Relaxed structures from a DFT study of Al on Si's site at the C core of the basal 30° Shockley partial in SiC (P63mc)

They can include metastable forms and reference structures, such as a clean host or a free molecule. Learned potentials proposed many of the starting structures, and made any amorphous part.

Carriers that the clean core traps (448 C and 448 Si atoms, charge -2), relaxed in r2SCAN:
896
Lattice="19.1785 -20.1684 -0.681 18.2296 20.1684 0.7312 0 0 12.3107" pbc="T T T"
Si 20.818 -2.199 0.129
C 15.398 -0.331 0.066
Si 11.784 0.253 0.104
C 17.265 -17.957 0.193
Si 20.835 -17.334 0.197
C 20.899 -5.354 0.24
Si 19.105 -4.728 0.226
C 19.057 -2.834 0.153
C 24.434 -2.801 0.184
Si 15.48 -2.217 0.181
Si 26.209 -2.138 0.196
C 15.549 -15.435 0.286
C 20.883 -15.442 0.25
Si 19.112 -14.81 0.26
C 19.139 -12.913 0.291
C 24.497 -12.924 0.316
Si 15.584 -12.286 0.323
Si 20.925 -12.29 0.292
C 15.592 -10.403 0.322
C 20.932 -10.398 0.302
Si 17.368 -9.77 0.301
Si 22.714 -9.764 0.324
C 17.362 -7.879 0.282
C 22.707 -7.861 0.317
Si 15.58 -7.255 0.296
Si 20.919 -7.244 0.283
C 15.562 -5.374 0.266
Si 13.775 -4.744 0.304
Si 24.474 -4.698 0.277
C 13.735 -2.86 0.258
C 13.804 -12.904 0.363
C 10.258 -10.389 0.427
C 26.288 -10.404 0.385
Si 12.036 -9.767 0.374
C 12.034 -7.889 0.354
Si 10.256 -7.265 0.413
Si 26.286 -7.215 0.392
C 10.255 -5.398 0.422
C 26.282 -5.301 0.359
Si 28.071 -9.773 0.452
C 28.067 -7.857 0.477
Si 8.485 -4.763 0.508
Si 29.895 -4.701 0.544
Si 10.241 -2.247 0.458
C 31.672 -5.352 0.597
C 8.481 -2.899 0.569
C 29.939 -2.803 0.604
C 10.242 -0.466 0.556
C 3.22 -2.842 0.668
Si 5.009 -2.215 0.653
Si 31.752 -2.193 0.69
C 5.078 -0.323 0.746
Si 8.657 0.251 0.734
C 31.877 -0.298 0.837
Si 3.332 0.311 0.775
Si 35.418 0.32 0.84
Si 30.141 0.344 0.91
C 3.421 2.204 0.876
Si 7.042 2.792 0.946
C 8.812 2.143 1.012
C 30.2 2.242 1.025
Si 33.737 2.845 0.962
C 7.079 4.694 1.001
Si 5.3 5.338 0.967
Si 7.112 7.855 1.042
Si 28.479 2.973 1.142
Si 10.695 5.283 1.122
Si 32.016 5.376 1.069
C 10.69 7.208 1.125
C 28.49 4.828 1.163
Si 26.71 5.423 1.24
C 26.709 7.299 1.232
Si 12.472 7.845 1.206
Si 28.488 7.91 1.172
C 12.465 9.751 1.216
Si 24.928 10.407 1.228
C 24.93 12.285 1.224
Si 12.472 12.919 1.248
C 25 2.253 1.314
Si 12.517 2.767 1.344
C 12.499 4.678 1.257
C 23.184 4.754 1.321
Si 16.075 5.345 1.325
Si 21.405 5.374 1.341
C 16.054 7.245 1.282
C 21.386 7.266 1.309
Si 17.827 7.874 1.304
Si 23.155 7.9 1.284
C 17.819 9.765 1.293
C 23.151 9.778 1.267
Si 14.248 10.386 1.262
Si 19.597 10.4 1.293
C 14.253 12.289 1.283
C 19.604 12.293 1.301
Si 17.829 12.915 1.31
Si 23.162 12.917 1.271
C 17.852 14.804 1.341
C 23.177 14.796 1.303
Si 16.081 15.437 1.34
Si 21.415 15.436 1.339
Si 25.075 0.353 1.436
C 14.35 2.185 1.419
C 19.712 2.216 1.425
Si 17.919 2.834 1.423
Si 23.225 2.866 1.37
C 17.868 4.726 1.356
C 16.129 17.333 1.402
Si 17.921 17.964 1.419
C 23.347 -0.297 1.524
Si 19.808 0.32 1.529
C 17.995 19.859 1.499
C 18.065 -0.322 1.566
Si 14.484 0.285 1.599
C 19.926 -17.959 1.722
Si 18.165 -17.329 1.74
C 16.397 -2.847 1.721
C 21.734 -2.823 1.691
Si 18.149 -2.209 1.678
Si 23.502 -2.182 1.687
C 12.757 -0.362 1.692
C 18.212 -15.439 1.794
Si 16.445 -14.805 1.824
Si 21.79 -14.815 1.8
C 21.815 -12.914 1.829
Si 18.251 -12.289 1.834
C 18.26 -10.402 1.838
Si 20.039 -9.768 1.838
C 14.701 -7.887 1.845
C 20.032 -7.872 1.823
Si 18.248 -7.252 1.814
C 18.228 -5.365 1.776
C 23.584 -5.335 1.818
Si 16.44 -4.737 1.787
Si 21.783 -4.718 1.773
C 27.207 -2.722 1.816
Si 12.843 -2.236 1.807
C 16.469 -12.913 1.854
Si 12.923 -12.272 1.913
Si 23.606 -12.296 1.852
C 12.928 -10.398 1.904
C 23.609 -10.396 1.87
Si 14.704 -9.771 1.865
Si 25.394 -9.763 1.915
C 25.389 -7.849 1.92
Si 12.92 -7.268 1.881
Si 23.599 -7.232 1.861
C 12.911 -5.397 1.864
Si 27.192 -4.657 1.904
Si 9.366 -9.767 1.973
C 9.364 -7.895 1.959
Si 7.592 -7.268 2.024
Si 28.966 -7.228 2.034
Si 11.133 -4.772 1.956
C 11.109 -2.904 1.989
C 7.596 -5.4 2.051
C 28.976 -5.32 2.051
Si 5.84 -4.743 2.111
Si 7.649 -2.238 2.138
Si 29.051 -2.161 2.144
Si 32.581 -4.725 2.16
C 5.862 -2.857 2.176
C 32.629 -2.826 2.228
Si 2.35 -2.207 2.219
Si 34.429 -2.202 2.267
C 7.723 -0.351 2.266
C 2.417 -0.312 2.295
Si 0.666 0.318 2.317
Si 5.986 0.292 2.308
Si 27.635 0.55 2.347
C 34.515 -0.307 2.366
Si 32.759 0.329 2.403
Si 4.337 2.823 2.436
C 29.273 -0.294 2.455
C 6.104 2.185 2.454
C 32.841 2.219 2.496
C 4.386 4.718 2.491
Si 9.771 2.714 2.617
Si 31.091 2.862 2.566
C 9.789 4.645 2.631
C 31.123 4.75 2.614
Si 8 5.303 2.562
C 8.007 7.221 2.587
C 27.62 2.369 2.705
Si 29.369 5.421 2.694
C 29.376 7.296 2.703
Si 9.793 7.841 2.654
C 9.787 9.753 2.68
Si 11.569 10.388 2.746
Si 25.852 2.919 2.824
C 25.828 4.792 2.797
Si 13.392 5.319 2.796
Si 24.054 5.399 2.844
C 13.376 7.228 2.76
C 18.723 7.255 2.849
C 24.044 7.283 2.821
Si 15.153 7.861 2.81
Si 20.494 7.885 2.846
Si 25.818 7.908 2.777
C 15.144 9.757 2.807
C 20.487 9.771 2.83
C 25.816 9.779 2.759
Si 16.925 10.392 2.829
Si 22.264 10.406 2.81
C 11.569 12.298 2.772
C 16.932 12.29 2.843
C 22.269 12.293 2.813
Si 15.153 12.913 2.831
Si 20.498 12.918 2.841
C 11.602 2.126 2.883
C 22.361 2.23 2.928
Si 15.24 2.817 2.943
Si 20.579 2.847 2.95
C 15.194 4.712 2.865
C 20.53 4.737 2.892
Si 18.746 5.36 2.887
C 15.177 14.806 2.863
C 20.517 14.803 2.872
Si 18.751 15.437 2.89
C 18.792 17.33 2.948
C 26.056 -0.247 2.99
Si 22.449 0.335 3.043
C 17.048 2.206 2.972
C 15.44 -0.336 3.133
C 20.707 -0.311 3.088
Si 17.166 0.309 3.089
C 19.057 -2.835 3.232
Si 20.817 -2.199 3.209
Si 11.768 0.223 3.228
C 17.264 -17.957 3.269
Si 20.831 -17.333 3.275
C 20.882 -15.44 3.329
Si 19.111 -14.809 3.338
C 15.573 -5.381 3.343
C 20.9 -5.354 3.319
Si 19.106 -4.729 3.304
C 13.766 -2.877 3.329
C 24.45 -2.788 3.26
Si 15.502 -2.222 3.254
Si 26.237 -2.118 3.28
C 15.55 -15.434 3.362
C 13.805 -12.904 3.441
C 19.138 -12.913 3.369
C 24.498 -12.924 3.393
Si 15.584 -12.288 3.401
Si 20.924 -12.29 3.37
C 15.594 -10.406 3.399
C 20.932 -10.398 3.38
Si 17.37 -9.772 3.378
Si 22.714 -9.765 3.402
C 12.035 -7.898 3.431
C 17.366 -7.882 3.359
C 22.707 -7.863 3.395
Si 15.585 -7.261 3.374
Si 20.919 -7.245 3.361
C 26.284 -5.301 3.435
Si 13.789 -4.76 3.38
Si 24.48 -4.691 3.355
C 10.256 -10.39 3.504
C 26.288 -10.405 3.463
Si 12.037 -9.773 3.451
Si 28.071 -9.773 3.529
Si 10.252 -7.288 3.488
Si 26.286 -7.214 3.469
C 10.248 -5.43 3.497
C 28.067 -7.857 3.554
Si 8.481 -4.784 3.588
Si 29.894 -4.702 3.626
Si 10.241 -2.323 3.589
C 31.672 -5.352 3.675
C 8.474 -2.916 3.654
C 3.212 -2.844 3.745
C 29.935 -2.805 3.694
Si 4.995 -2.216 3.731
Si 31.747 -2.189 3.775
C 5.05 -0.323 3.818
Si 3.313 0.313 3.848
C 31.857 -0.294 3.934
Si 8.579 0.249 3.865
Si 35.419 0.321 3.916
Si 30.101 0.352 4.006
C 3.415 2.205 3.954
Si 7.033 2.794 4.029
Si 33.737 2.846 4.039
Si 5.299 5.339 4.046
C 8.808 2.134 4.094
C 30.203 2.24 4.11
C 7.079 4.694 4.08
Si 32.017 5.376 4.146
Si 7.112 7.855 4.12
C 10.214 -0.517 4.151
Si 28.474 2.929 4.229
C 28.485 4.803 4.244
Si 10.698 5.285 4.198
C 10.691 7.208 4.202
Si 28.486 7.91 4.25
C 12.504 4.681 4.325
Si 26.712 5.417 4.318
C 26.709 7.295 4.309
Si 12.473 7.846 4.282
C 12.465 9.751 4.293
C 23.15 9.778 4.344
Si 14.248 10.386 4.339
Si 24.928 10.405 4.306
C 24.93 12.283 4.302
Si 12.472 12.919 4.326
Si 23.161 12.914 4.348
C 25 2.262 4.389
Si 12.532 2.776 4.411
Si 23.225 2.867 4.446
C 17.869 4.726 4.434
C 23.183 4.754 4.398
Si 16.076 5.345 4.402
Si 21.404 5.374 4.419
C 16.054 7.245 4.36
C 21.385 7.266 4.387
Si 17.828 7.874 4.381
Si 23.154 7.899 4.362
C 17.819 9.765 4.37
Si 19.597 10.4 4.371
C 14.253 12.289 4.36
C 19.604 12.292 4.379
Si 17.829 12.914 4.387
C 17.851 14.804 4.419
C 23.173 14.793 4.379
Si 16.081 15.437 4.417
Si 21.411 15.434 4.417
Si 25.114 0.37 4.497
C 14.363 2.187 4.487
C 19.713 2.216 4.504
Si 17.92 2.834 4.501
C 16.129 17.332 4.478
Si 17.92 17.964 4.496
C 23.366 -0.289 4.586
Si 14.537 0.288 4.644
Si 19.808 0.32 4.611
C 17.994 19.859 4.574
C 12.846 -0.372 4.713
C 18.066 -0.321 4.651
C 19.923 -17.958 4.8
Si 18.163 -17.329 4.818
C 16.402 -2.847 4.803
C 21.737 -2.82 4.767
Si 18.152 -2.209 4.759
Si 23.507 -2.174 4.76
C 18.211 -15.439 4.872
Si 16.444 -14.805 4.902
Si 21.789 -14.813 4.878
C 16.469 -12.913 4.932
C 21.815 -12.913 4.907
Si 18.25 -12.29 4.912
Si 23.607 -12.297 4.931
C 18.26 -10.403 4.917
C 23.61 -10.397 4.948
Si 14.708 -9.777 4.943
Si 20.039 -9.768 4.916
C 14.709 -7.897 4.922
C 20.033 -7.873 4.902
Si 18.249 -7.253 4.892
Si 23.599 -7.232 4.937
C 12.933 -5.426 4.939
C 18.23 -5.366 4.855
C 23.585 -5.336 4.893
Si 16.443 -4.738 4.866
Si 21.785 -4.717 4.85
C 27.198 -2.732 4.897
Si 12.877 -2.263 4.867
Si 12.924 -12.273 4.99
C 12.93 -10.399 4.983
Si 25.395 -9.763 4.992
C 9.363 -7.899 5.04
C 25.389 -7.849 4.998
Si 12.931 -7.286 4.958
Si 11.156 -4.837 5.016
Si 27.189 -4.66 4.982
C 11.171 -3.014 5.019
Si 9.365 -9.771 5.053
Si 7.59 -7.271 5.104
Si 28.965 -7.229 5.112
C 7.592 -5.403 5.131
C 28.973 -5.323 5.13
Si 5.833 -4.749 5.189
Si 32.583 -4.726 5.237
Si 7.612 -2.242 5.214
Si 29.022 -2.149 5.223
C 5.842 -2.867 5.251
C 32.635 -2.829 5.304
Si 2.346 -2.207 5.298
Si 34.432 -2.202 5.344
C 7.617 -0.357 5.335
C 2.409 -0.312 5.374
C 34.523 -0.307 5.442
Si 0.661 0.318 5.396
Si 5.929 0.297 5.387
C 29.161 -0.263 5.516
Si 32.772 0.33 5.472
C 6.094 2.187 5.533
Si 4.331 2.827 5.515
C 32.845 2.22 5.574
Si 31.095 2.864 5.64
C 4.384 4.72 5.569
Si 8.005 5.3 5.64
Si 9.797 2.717 5.693
C 9.797 4.645 5.706
C 31.125 4.751 5.691
C 8.008 7.219 5.665
Si 9.794 7.842 5.732
C 27.591 2.373 5.778
Si 29.37 5.423 5.763
C 13.376 7.228 5.836
C 29.376 7.297 5.778
C 9.787 9.753 5.758
C 25.815 9.778 5.837
Si 11.57 10.387 5.823
C 10.251 -0.524 5.907
C 11.644 2.149 5.947
Si 25.838 2.93 5.899
C 15.194 4.712 5.943
C 25.822 4.798 5.877
Si 13.393 5.32 5.873
Si 24.051 5.402 5.922
C 18.723 7.255 5.927
C 24.042 7.285 5.899
Si 15.153 7.861 5.887
Si 20.494 7.885 5.924
Si 25.817 7.907 5.854
C 15.144 9.757 5.884
C 20.487 9.771 5.908
Si 16.926 10.392 5.907
Si 22.264 10.406 5.888
C 11.57 12.298 5.85
C 16.932 12.29 5.921
C 22.268 12.292 5.891
Si 15.153 12.912 5.909
Si 20.497 12.917 5.919
C 15.178 14.805 5.941
C 25.949 -0.285 6.046
C 22.364 2.23 6.007
Si 15.239 2.817 6.021
Si 20.581 2.847 6.028
C 20.531 4.736 5.97
Si 18.746 5.359 5.966
C 20.515 14.802 5.951
Si 18.75 15.436 5.968
C 18.789 17.33 6.026
Si 22.46 0.336 6.114
Si 27.59 0.554 6.142
C 17.046 2.206 6.051
C 15.425 -0.332 6.218
C 20.715 -0.311 6.166
Si 11.883 0.25 6.178
Si 17.158 0.309 6.173
C 17.264 -17.957 6.349
C 19.059 -2.834 6.312
C 24.434 -2.801 6.339
Si 15.501 -2.22 6.335
Si 20.82 -2.199 6.287
Si 20.83 -17.332 6.353
C 15.549 -15.435 6.441
C 20.881 -15.44 6.406
Si 19.111 -14.808 6.416
C 19.138 -12.913 6.447
Si 20.925 -12.29 6.448
C 17.366 -7.881 6.438
Si 20.92 -7.244 6.439
C 15.572 -5.38 6.422
C 20.9 -5.354 6.396
Si 19.107 -4.728 6.383
Si 24.474 -4.697 6.433
C 13.764 -2.873 6.411
Si 26.209 -2.138 6.352
C 13.804 -12.904 6.52
C 24.501 -12.928 6.471
Si 15.584 -12.288 6.48
C 15.594 -10.406 6.479
C 20.932 -10.398 6.458
C 26.288 -10.405 6.54
Si 12.037 -9.773 6.53
Si 17.37 -9.772 6.457
Si 22.715 -9.764 6.48
C 12.036 -7.898 6.51
C 22.708 -7.862 6.473
Si 15.585 -7.261 6.452
Si 26.286 -7.215 6.548
C 26.282 -5.301 6.514
Si 13.788 -4.758 6.459
Si 10.268 -2.32 6.506
C 10.257 -10.392 6.584
Si 28.071 -9.773 6.607
C 28.067 -7.858 6.633
Si 10.253 -7.286 6.57
C 10.251 -5.429 6.571
Si 8.486 -4.775 6.659
Si 29.895 -4.701 6.699
C 8.491 -2.902 6.706
C 31.673 -5.352 6.753
C 3.209 -2.845 6.823
C 29.939 -2.803 6.759
Si 4.99 -2.217 6.811
Si 31.752 -2.193 6.846
Si 8.687 0.214 6.824
C 5.031 -0.325 6.901
Si 3.304 0.313 6.931
C 31.877 -0.298 6.993
Si 35.416 0.321 6.996
C 3.412 2.206 7.032
Si 30.141 0.344 7.066
Si 7.054 2.772 7.102
Si 33.736 2.846 7.118
Si 5.306 5.332 7.123
C 8.848 2.106 7.158
C 30.201 2.242 7.181
C 7.089 4.68 7.155
Si 32.015 5.376 7.225
Si 7.114 7.854 7.198
Si 28.479 2.973 7.297
C 28.49 4.827 7.318
Si 10.699 5.287 7.279
C 10.691 7.21 7.28
Si 28.487 7.908 7.329
C 12.504 4.688 7.405
Si 26.709 5.423 7.396
C 16.053 7.244 7.438
C 26.708 7.298 7.388
Si 12.473 7.846 7.36
Si 23.154 7.899 7.44
C 12.465 9.751 7.371
C 17.819 9.765 7.448
C 23.15 9.777 7.422
Si 14.248 10.386 7.417
Si 19.597 10.399 7.449
Si 24.928 10.404 7.385
C 14.253 12.289 7.438
C 24.929 12.282 7.381
Si 12.473 12.919 7.404
Si 23.161 12.913 7.427
C 25 2.253 7.47
Si 12.533 2.786 7.496
Si 23.225 2.866 7.526
C 17.867 4.725 7.512
C 23.184 4.754 7.477
Si 16.074 5.345 7.481
Si 21.404 5.373 7.497
C 21.385 7.265 7.465
Si 17.827 7.874 7.459
C 19.603 12.292 7.457
Si 17.828 12.914 7.465
C 17.851 14.804 7.497
C 23.172 14.792 7.459
Si 16.081 15.437 7.496
Si 21.411 15.433 7.495
Si 25.075 0.353 7.592
C 14.357 2.19 7.566
C 19.71 2.216 7.582
Si 17.917 2.834 7.58
C 16.128 17.333 7.558
Si 17.919 17.963 7.576
C 18.061 -0.321 7.729
C 23.347 -0.297 7.681
Si 14.483 0.291 7.724
Si 19.806 0.32 7.689
C 17.992 19.859 7.656
C 21.734 -2.823 7.849
Si 18.148 -2.209 7.839
Si 23.502 -2.182 7.843
C 12.748 -0.354 7.78
C 19.924 -17.958 7.878
Si 18.164 -17.329 7.896
C 18.211 -15.439 7.95
C 18.228 -5.365 7.934
Si 16.439 -4.736 7.945
Si 21.783 -4.718 7.929
C 16.396 -2.845 7.884
Si 12.843 -2.237 7.937
Si 16.444 -14.805 7.98
Si 21.791 -14.815 7.954
C 16.469 -12.913 8.011
C 21.816 -12.915 7.985
Si 18.251 -12.289 7.99
Si 23.608 -12.298 8.007
C 18.26 -10.402 7.995
C 23.61 -10.398 8.025
Si 14.704 -9.771 8.021
Si 20.039 -9.768 7.994
C 14.702 -7.888 8
C 20.032 -7.872 7.979
Si 12.921 -7.269 8.036
Si 18.247 -7.251 7.971
Si 23.599 -7.232 8.016
C 12.914 -5.399 8.016
C 23.584 -5.335 7.974
C 27.208 -2.722 7.971
Si 12.923 -12.272 8.07
C 12.928 -10.398 8.062
Si 9.366 -9.767 8.133
Si 25.395 -9.764 8.07
C 9.364 -7.895 8.121
C 25.389 -7.849 8.076
Si 11.137 -4.776 8.082
Si 27.192 -4.657 8.059
C 11.12 -2.912 8.06
Si 7.592 -7.266 8.181
Si 28.966 -7.228 8.189
C 7.598 -5.397 8.204
C 28.976 -5.32 8.207
Si 5.839 -4.743 8.264
Si 32.581 -4.725 8.316
C 5.86 -2.86 8.321
Si 7.646 -2.234 8.283
Si 29.051 -2.161 8.3
C 32.629 -2.826 8.384
Si 2.348 -2.207 8.377
Si 34.429 -2.202 8.424
C 7.696 -0.355 8.357
Si 5.974 0.289 8.435
C 2.41 -0.313 8.457
C 34.515 -0.307 8.523
Si 0.663 0.318 8.477
Si 27.636 0.551 8.503
C 29.273 -0.294 8.61
Si 32.759 0.329 8.559
C 6.107 2.181 8.605
Si 4.34 2.821 8.589
C 4.388 4.717 8.645
C 32.841 2.219 8.652
Si 31.091 2.862 8.722
Si 8.006 5.298 8.718
C 8.008 7.218 8.742
Si 9.798 2.705 8.775
C 9.795 4.643 8.782
C 31.123 4.75 8.77
Si 29.369 5.421 8.85
Si 9.794 7.841 8.809
C 9.787 9.753 8.835
C 27.62 2.369 8.86
C 13.376 7.229 8.915
C 29.376 7.296 8.859
Si 25.818 7.908 8.933
C 25.816 9.779 8.915
Si 11.57 10.387 8.901
C 11.57 12.298 8.928
C 11.639 2.161 9.028
Si 25.852 2.919 8.98
C 15.192 4.712 9.021
C 20.529 4.737 9.048
C 25.828 4.792 8.953
Si 13.391 5.322 8.955
Si 18.744 5.359 9.044
Si 24.054 5.399 9
C 18.722 7.255 9.005
C 24.044 7.283 8.976
Si 15.153 7.861 8.965
Si 20.494 7.885 9.001
C 15.144 9.757 8.962
C 20.487 9.771 8.986
Si 16.925 10.392 8.985
Si 22.264 10.406 8.967
C 16.932 12.29 8.999
C 22.268 12.292 8.97
Si 15.153 12.913 8.987
Si 20.497 12.917 8.997
C 15.177 14.806 9.019
C 20.516 14.802 9.03
Si 18.751 15.436 9.046
C 26.057 -0.247 9.145
C 17.041 2.206 9.129
C 22.36 2.23 9.084
Si 15.235 2.816 9.102
Si 20.577 2.847 9.106
C 18.791 17.33 9.105
C 20.705 -0.311 9.246
Si 17.14 0.309 9.247
Si 22.448 0.335 9.2
C 15.395 -0.33 9.29
Si 11.793 0.257 9.296
C 17.265 -17.957 9.426
Si 20.835 -17.334 9.429
C 19.055 -2.834 9.391
C 24.451 -2.788 9.416
Si 15.481 -2.217 9.411
Si 20.815 -2.199 9.366
Si 26.237 -2.118 9.435
C 10.206 -0.479 9.43
C 15.55 -15.434 9.518
C 20.883 -15.442 9.483
Si 19.112 -14.81 9.493
C 19.139 -12.913 9.524
C 24.499 -12.926 9.549
Si 20.925 -12.291 9.525
C 20.932 -10.398 9.536
Si 17.368 -9.77 9.534
C 17.362 -7.878 9.515
Si 15.58 -7.255 9.529
Si 20.919 -7.244 9.517
C 15.563 -5.373 9.499
C 20.898 -5.354 9.475
Si 13.776 -4.744 9.536
Si 19.104 -4.728 9.461
Si 24.48 -4.691 9.51
C 13.736 -2.857 9.485
C 13.805 -12.904 9.597
Si 15.584 -12.286 9.557
C 15.592 -10.403 9.556
C 26.288 -10.405 9.618
Si 12.036 -9.767 9.608
Si 22.714 -9.765 9.557
C 12.034 -7.889 9.587
C 22.707 -7.863 9.55
Si 10.256 -7.266 9.644
Si 26.286 -7.215 9.624
C 10.255 -5.4 9.645
C 26.284 -5.301 9.59
Si 10.238 -2.251 9.623
C 10.257 -10.388 9.662
Si 28.072 -9.773 9.684
C 28.068 -7.857 9.71
Si 8.485 -4.762 9.738
C 31.672 -5.352 9.831
Si 29.894 -4.702 9.782
C 8.48 -2.9 9.791
C 29.935 -2.805 9.849
C 3.219 -2.843 9.899
Si 5.007 -2.215 9.884
Si 31.747 -2.189 9.931
Si 8.665 0.237 9.936
C 5.068 -0.324 9.969
Si 3.327 0.311 10.004
C 31.857 -0.294 10.089
Si 35.419 0.321 10.073
C 3.42 2.204 10.108
Si 30.101 0.352 10.161
C 8.827 2.13 10.241
Si 7.05 2.784 10.18
Si 33.737 2.846 10.195
C 7.083 4.689 10.233
Si 5.304 5.335 10.2
C 30.203 2.24 10.265
Si 32.017 5.376 10.302
Si 7.113 7.854 10.275
Si 28.474 2.929 10.384
C 28.485 4.803 10.4
Si 10.697 5.285 10.356
C 10.69 7.209 10.357
Si 12.472 7.845 10.439
Si 28.487 7.912 10.406
C 12.465 9.751 10.449
C 25 2.262 10.544
C 12.502 4.688 10.486
Si 26.712 5.418 10.474
C 16.053 7.244 10.516
C 21.385 7.266 10.542
C 26.71 7.296 10.465
Si 17.827 7.874 10.537
Si 23.154 7.9 10.517
C 17.818 9.764 10.526
C 23.151 9.779 10.5
Si 14.248 10.386 10.495
Si 19.597 10.4 10.526
Si 24.929 10.407 10.462
C 14.253 12.289 10.516
C 19.603 12.292 10.535
C 24.931 12.286 10.458
Si 12.472 12.919 10.482
Si 17.829 12.914 10.543
Si 23.162 12.916 10.505
C 23.176 14.795 10.535
C 14.355 2.192 10.648
Si 12.527 2.782 10.576
Si 23.225 2.867 10.601
C 17.866 4.725 10.59
C 23.183 4.755 10.554
Si 16.073 5.343 10.559
Si 21.405 5.374 10.574
C 17.852 14.804 10.575
Si 16.082 15.437 10.573
Si 21.415 15.436 10.572
C 16.129 17.332 10.635
C 23.367 -0.289 10.74
Si 25.114 0.37 10.652
C 19.708 2.215 10.66
Si 17.914 2.833 10.658
Si 17.921 17.963 10.654
C 17.995 19.859 10.734
C 18.049 -0.321 10.805
Si 14.473 0.292 10.817
Si 19.798 0.319 10.766
C 21.738 -2.821 10.922
Si 18.141 -2.209 10.915
Si 23.507 -2.174 10.915
C 12.753 -0.343 10.888
C 19.927 -17.96 10.955
Si 18.165 -17.33 10.973
C 18.212 -15.44 11.027
Si 21.791 -14.815 11.032
Si 18.245 -7.25 11.048
C 18.224 -5.364 11.011
C 23.585 -5.336 11.048
Si 16.434 -4.733 11.022
Si 21.785 -4.717 11.005
C 16.386 -2.843 10.959
Si 12.828 -2.223 11.027
Si 16.445 -14.805 11.058
C 16.469 -12.912 11.088
C 21.816 -12.914 11.062
Si 12.923 -12.27 11.146
Si 18.251 -12.289 11.068
Si 23.606 -12.296 11.085
C 12.928 -10.395 11.139
C 18.259 -10.401 11.072
C 23.61 -10.396 11.102
Si 14.703 -9.768 11.099
Si 20.038 -9.768 11.071
Si 25.395 -9.763 11.147
C 14.699 -7.884 11.077
C 20.03 -7.872 11.057
Si 12.919 -7.261 11.114
Si 23.599 -7.232 11.092
C 12.909 -5.391 11.095
Si 27.189 -4.66 11.137
C 27.198 -2.732 11.052
Si 9.367 -9.761 11.209
C 9.367 -7.885 11.196
C 25.389 -7.848 11.153
Si 11.131 -4.755 11.173
C 11.103 -2.899 11.176
Si 7.593 -7.262 11.258
Si 28.966 -7.229 11.267
C 7.599 -5.394 11.284
C 28.974 -5.324 11.285
Si 5.842 -4.741 11.343
Si 32.583 -4.726 11.393
C 5.863 -2.857 11.404
Si 7.648 -2.227 11.365
Si 29.022 -2.149 11.378
C 32.635 -2.829 11.459
Si 2.355 -2.207 11.453
Si 34.432 -2.202 11.5
C 2.425 -0.312 11.532
C 7.701 -0.346 11.468
Si 5.985 0.293 11.524
C 34.522 -0.307 11.598
Si 0.671 0.317 11.553
Si 32.772 0.33 11.627
C 29.161 -0.263 11.671
C 6.104 2.187 11.684
C 32.845 2.22 11.729
Si 4.34 2.823 11.667
C 4.386 4.718 11.723
Si 31.095 2.864 11.796
C 31.125 4.752 11.847
Si 8.003 5.301 11.795
C 8.007 7.221 11.82
C 27.591 2.373 11.933
Si 9.785 2.711 11.851
C 9.792 4.646 11.861
Si 29.371 5.423 11.919
C 29.377 7.298 11.933
Si 9.793 7.841 11.887
C 9.787 9.753 11.913
C 25.822 4.799 12.032
Si 13.389 5.317 12.034
C 13.375 7.227 11.995
Si 15.152 7.86 12.043
Si 25.818 7.91 12.009
C 15.144 9.757 12.04
C 25.818 9.782 11.992
Si 11.569 10.387 11.979
Si 22.264 10.407 12.044
C 11.569 12.298 12.006
C 22.269 12.294 12.047
C 11.624 2.155 12.109
Si 25.838 2.93 12.054
C 15.191 4.711 12.101
C 20.531 4.736 12.124
Si 18.745 5.359 12.12
Si 24.051 5.403 12.077
C 18.723 7.255 12.082
C 24.043 7.286 12.054
Si 20.494 7.886 12.079
C 20.487 9.771 12.064
Si 16.925 10.392 12.062
C 16.932 12.29 12.077
Si 15.153 12.912 12.064
Si 20.498 12.918 12.074
C 15.178 14.805 12.096
C 20.518 14.803 12.106
Si 18.752 15.437 12.123
C 25.95 -0.285 12.201
C 17.04 2.206 12.209
C 22.364 2.23 12.161
Si 15.232 2.815 12.182
Si 20.58 2.847 12.183
C 18.795 17.331 12.182
C 20.713 -0.312 12.317
Si 17.14 0.308 12.328
Si 22.459 0.335 12.267
Si 27.59 0.555 12.297
